Relaxed surfaces of SrIrO3 (Cmcm)

Miller indices refer to the conventional cell with roughly a = 3.2 Å, b = 10.4 Å, c = 7.3 Å. A slab's termination, or an adsorbate's site, needn't be the most stable one. Unless it was free, the lattice is the bulk crystal's, which may come from another functional.

A (130) slab (20 Ir, 60 O and 20 Sr atoms), relaxed in r2SCAN:
100
Lattice="7.0274 0 0 0 14.9476 0 0 0 25.954" pbc="T T F"
Sr 1.95 1.868 7.709
Sr 1.95 9.342 7.709
O 4.427 1.868 7.817
O 4.427 9.342 7.817
O 6.744 0.311 7.966
O 6.744 3.426 7.966
O 6.744 7.785 7.966
O 6.744 10.9 7.966
Ir 4.907 0.037 8.396
Ir 4.907 3.7 8.396
Ir 4.907 7.51 8.396
Ir 4.907 11.174 8.396
O 2.862 4.009 8.628
O 2.862 7.201 8.628
O 2.862 11.483 8.628
O 2.862 14.675 8.628
Sr 0.893 5.605 8.678
Sr 0.893 13.079 8.678
O 5.372 5.605 8.824
O 5.372 13.079 8.824
Sr 6.688 1.868 10.066
Sr 6.688 9.342 10.066
O 2.108 1.868 10.153
O 2.108 9.342 10.153
O 4.545 0.327 10.328
O 4.545 3.41 10.328
O 4.545 7.8 10.328
O 4.545 10.884 10.328
Ir 2.575 3.745 10.639
Ir 2.575 7.466 10.639
Ir 2.575 11.218 10.639
Ir 2.575 14.94 10.639
O 0.595 4.076 10.962
O 0.595 7.135 10.962
O 0.595 11.55 10.962
O 0.595 14.608 10.962
O 3.083 5.605 11.091
O 3.083 13.079 11.091
Sr 5.614 5.605 11.233
Sr 5.614 13.079 11.233
Sr 4.387 1.868 12.412
Sr 4.387 9.342 12.412
O 6.885 1.868 12.521
O 6.885 9.342 12.521
O 2.34 0.335 12.662
O 2.34 3.401 12.662
O 2.34 7.809 12.662
O 2.34 10.875 12.662
Ir 0.345 0 12.979
Ir 0.345 3.737 12.979
Ir 0.345 7.473 12.979
Ir 0.345 11.211 12.979
O 5.375 4.067 13.292
O 5.375 7.144 13.292
O 5.375 11.54 13.292
O 5.375 14.618 13.292
O 0.838 5.605 13.438
O 0.838 13.079 13.438
Sr 3.327 5.605 13.54
Sr 3.327 13.079 13.54
Sr 2.103 1.868 14.731
Sr 2.103 9.342 14.731
O 4.636 1.868 14.869
O 4.636 9.342 14.869
O 0.088 0.353 14.99
O 0.088 3.384 14.99
O 0.088 7.827 14.99
O 0.088 10.858 14.99
Ir 5.143 0.009 15.317
Ir 5.143 3.728 15.317
Ir 5.143 7.483 15.317
Ir 5.143 11.202 15.317
O 3.174 4.062 15.627
O 3.174 7.149 15.627
O 3.174 11.535 15.627
O 3.174 14.623 15.627
O 5.607 5.605 15.824
O 5.607 13.079 15.824
Sr 1.018 5.605 15.887
Sr 1.018 13.079 15.887
O 2.331 1.868 17.15
O 2.331 9.342 17.15
O 4.846 0.282 17.329
Sr 6.824 1.868 17.289
O 4.846 3.455 17.329
O 4.846 7.756 17.329
Sr 6.824 9.342 17.289
O 4.846 10.929 17.329
Ir 2.814 3.779 17.559
Ir 2.814 7.431 17.559
Ir 2.814 11.253 17.559
Ir 2.814 14.905 17.559
O 0.965 4.036 17.979
O 0.965 7.175 17.979
O 0.965 11.51 17.979
O 0.965 14.649 17.979
O 3.263 5.605 18.144
O 3.263 13.079 18.144
Sr 5.759 5.605 18.246
Sr 5.759 13.079 18.246

A (011) slab (16 Ir, 48 O and 16 Sr atoms), relaxed in r2SCAN:
80
Lattice="3.2309 0 0 0 25.2545 0 0 0 26.6534" pbc="T T F"
O 0 5.264 7.762
O 0 17.892 7.762
O 1.615 2.854 7.901
O 1.615 15.481 7.901
O 0 8.886 8.262
O 0 21.514 8.262
Sr 1.615 6.85 8.712
Sr 1.615 19.478 8.712
Ir 0 3.717 8.766
Ir 1.615 9.961 8.831
Ir 0 16.344 8.766
Ir 1.615 22.588 8.831
Sr 1.615 0.584 8.985
Sr 1.615 13.212 8.985
O 0 11.258 9.14
O 0 23.885 9.14
O 1.615 4.494 9.793
O 1.615 17.122 9.793
O 0 2.112 9.984
O 0 14.739 9.984
O 0 7.112 10.713
O 1.615 9.598 10.75
O 0 19.739 10.713
O 1.615 22.225 10.75
O 1.615 0.349 11.428
O 1.615 12.976 11.428
Ir 1.615 7.89 11.729
Ir 1.615 20.518 11.729
Sr 0 4.678 11.768
Sr 0 17.306 11.768
Ir 0 1.535 11.907
Sr 0 11.071 11.907
Ir 0 14.163 11.907
Sr 0 23.698 11.906
O 1.615 2.723 12.321
O 1.615 15.35 12.321
O 1.615 6.247 12.837
O 0 8.658 12.762
O 1.615 18.874 12.837
O 0 21.285 12.762
O 0 0.991 13.819
O 0 13.618 13.819
O 1.615 11.201 13.896
O 1.615 23.828 13.896
O 0 4.51 14.316
O 0 17.137 14.315
Ir 1.615 5.699 14.74
Sr 1.615 8.788 14.739
Ir 1.615 18.326 14.74
Sr 1.615 21.416 14.739
Sr 1.615 2.556 14.871
Ir 0 11.979 14.923
Sr 1.615 15.183 14.871
Ir 0 24.606 14.923
O 0 6.887 15.218
O 0 19.514 15.218
O 1.615 0.122 15.948
O 0 10.275 15.904
O 1.615 12.749 15.948
O 0 22.903 15.904
O 1.615 5.119 16.665
O 1.615 17.747 16.665
O 0 2.742 16.858
O 0 15.369 16.858
O 1.615 8.608 17.506
O 1.615 21.235 17.506
Sr 0 6.657 17.66
Sr 0 19.284 17.66
Ir 0 9.906 17.82
Ir 0 22.533 17.82
Sr 0 0.385 17.935
Ir 1.615 3.526 17.882
Sr 0 13.013 17.935
Ir 1.615 16.154 17.882
O 1.615 10.991 18.381
O 1.615 23.618 18.381
O 0 4.389 18.749
O 0 17.017 18.749
O 1.615 1.99 18.893
O 1.615 14.617 18.893

A (131) slab (20 Ir, 60 O and 20 Sr atoms), relaxed in r2SCAN with the first 38 atoms held:
100
Lattice="7.0274 0 0 -2.5712 15.6629 0 0 0 26.0769" pbc="T T F"
Ir 0.344 1.47 11.264
Ir 2.572 9.301 11.264
O 5.374 1.69 11.678
O 0.575 9.521 11.678
O 2.337 5.462 12.166
O 4.565 13.293 12.166
O 0.832 3.113 12.266
O 3.06 10.945 12.266
Sr 3.312 3.074 12.391
Ir 0.344 5.035 12.38
Sr 4.399 6.997 12.367
Sr -1.487 10.906 12.391
Ir 2.572 12.866 12.38
Sr -0.4 14.829 12.367
O -0.14 6.956 12.499
O 2.088 14.788 12.499
O 5.374 4.618 12.595
O 0.575 12.449 12.595
O 0.109 0.542 13.077
O 2.337 8.374 13.077
Ir 5.143 0.771 13.497
Ir 0.344 8.602 13.497
O 3.146 0.991 13.911
O 5.374 8.822 13.911
O 0.109 4.763 14.398
O 2.337 12.594 14.398
O 5.631 2.414 14.499
O 0.832 10.246 14.499
Sr 1.084 2.375 14.624
Ir 5.143 4.336 14.613
Sr 2.171 6.298 14.6
Sr 3.312 10.207 14.624
Ir 0.344 12.167 14.613
Sr 4.399 14.13 14.6
O 4.659 6.257 14.732
O -0.14 14.089 14.732
O 3.146 3.919 14.828
O -1.653 11.75 14.828
O 5.543 4.585 7.726
O 0.744 12.416 7.726
O -0.166 6.859 7.79
O 2.062 14.691 7.79
Sr 6.755 0.492 7.9
Sr 1.956 8.323 7.9
O 2.203 0.451 8.014
Sr 0.929 4.616 7.953
Ir 5.003 6.363 8.046
O 4.431 8.283 8.014
Sr 3.158 12.447 7.953
Ir 0.204 14.195 8.046
O 2.953 5.975 8.121
O -1.846 13.806 8.121
O 4.495 1.866 8.624
O -0.304 9.697 8.624
Ir 2.692 2.046 9.061
Ir 4.92 9.877 9.061
O 0.616 2.357 9.357
O 2.844 10.189 9.357
O 4.592 6.129 9.956
O -0.208 13.96 9.956
Sr 5.571 3.703 10.05
O 3.105 3.765 10.053
Sr 0.772 11.535 10.05
O -1.694 11.597 10.053
Ir 2.614 5.707 10.152
O 2.141 7.65 10.218
Sr -0.301 7.667 10.193
Ir -2.186 13.538 10.152
Sr 1.928 15.498 10.193
O 4.369 15.481 10.218
O 0.614 5.29 10.347
O 2.842 13.122 10.347
O 2.296 1.26 10.856
O 4.524 9.091 10.856
O 0.157 7.714 15.376
O 2.385 15.546 15.376
Ir 2.962 0.1 15.746
Ir 5.19 7.931 15.746
O 0.965 0.154 16.23
O 3.193 7.986 16.23
O 4.857 4.012 16.628
O 0.057 11.843 16.628
O 3.35 1.718 16.791
Ir 2.823 3.555 16.76
O -1.449 9.549 16.791
Ir 5.051 11.387 16.761
Sr 5.828 1.716 16.918
Sr -0.232 5.395 16.893
O 2.263 5.538 16.923
Sr 1.028 9.548 16.918
Sr 1.996 13.226 16.893
O 4.491 13.369 16.923
O 0.92 3.195 17.039
O 3.148 11.026 17.039
O 5.053 7.065 17.546
O 0.254 14.897 17.546
Ir 3.227 6.824 17.909
Ir -1.573 14.656 17.909
O 2.628 7.011 19.498
O -2.171 14.842 19.497

A (110) slab (16 Ir, 48 O and 16 Sr atoms), relaxed in r2SCAN:
80
Lattice="5.3392 0 0 0 14.9476 0 0 0 26.9817" pbc="T T F"
O 0.594 0.143 7.673
O 0.594 3.594 7.673
O 0.593 7.616 7.673
O 0.593 11.068 7.673
Sr 2.033 5.605 8.049
Sr 2.033 13.079 8.049
O 4.015 1.868 8.582
O 4.015 9.342 8.582
Ir 4.61 0.016 8.927
Ir 4.61 3.721 8.927
Ir 4.61 7.49 8.927
Ir 4.61 11.194 8.927
O 5.207 5.605 9.202
O 5.207 13.079 9.202
Sr 1.744 1.868 9.272
Sr 1.744 9.342 9.272
O 2.806 4.073 9.985
O 2.806 7.138 9.985
O 2.806 11.547 9.985
O 2.806 14.611 9.985
O 5.024 0.314 10.837
O 5.024 3.423 10.837
O 5.024 7.788 10.837
O 5.024 10.897 10.837
Sr 1.069 5.605 11.25
Sr 1.069 13.079 11.25
O 2.758 1.868 11.665
O 2.758 9.342 11.665
Ir 3.385 -0.001 11.95
Ir 3.385 3.738 11.95
Ir 3.385 7.473 11.95
Ir 3.385 11.211 11.95
O 4.03 5.605 12.179
O 4.03 13.079 12.179
Sr 0.503 1.868 12.656
Sr 0.503 9.342 12.656
O 1.734 4.07 13.128
O 1.734 7.14 13.128
O 1.734 11.544 13.128
O 1.734 14.614 13.128
O 4.043 0.344 13.851
O 4.043 3.393 13.851
O 4.043 7.817 13.851
O 4.043 10.867 13.851
Sr 5.276 5.605 14.327
Sr 5.276 13.079 14.327
O 1.765 1.868 14.806
O 1.765 9.342 14.806
Ir 2.408 0 15.03
Ir 2.408 3.737 15.03
Ir 2.408 7.474 15.03
Ir 2.408 11.21 15.03
O 3.034 5.605 15.342
O 3.034 13.079 15.342
Sr 4.726 1.868 15.745
Sr 4.726 9.342 15.745
O 0.771 4.045 16.14
O 0.771 7.166 16.14
O 0.771 11.518 16.14
O 0.771 14.64 16.14
O 2.991 0.338 16.996
O 2.991 3.399 16.996
O 2.991 7.812 16.996
O 2.991 10.872 16.996
Sr 4.045 5.605 17.73
Sr 4.045 13.079 17.73
O 0.602 1.868 17.784
O 0.602 9.342 17.784
Ir 1.197 3.764 18.054
Ir 1.196 7.447 18.054
Ir 1.196 11.238 18.054
Ir 1.197 14.921 18.054
O 1.764 5.605 18.412
O 1.764 13.079 18.412
Sr 3.765 1.868 18.939
Sr 3.766 9.342 18.939
O 5.2 3.862 19.302
O 5.2 7.349 19.303
O 5.2 11.336 19.303
O 5.2 14.823 19.302
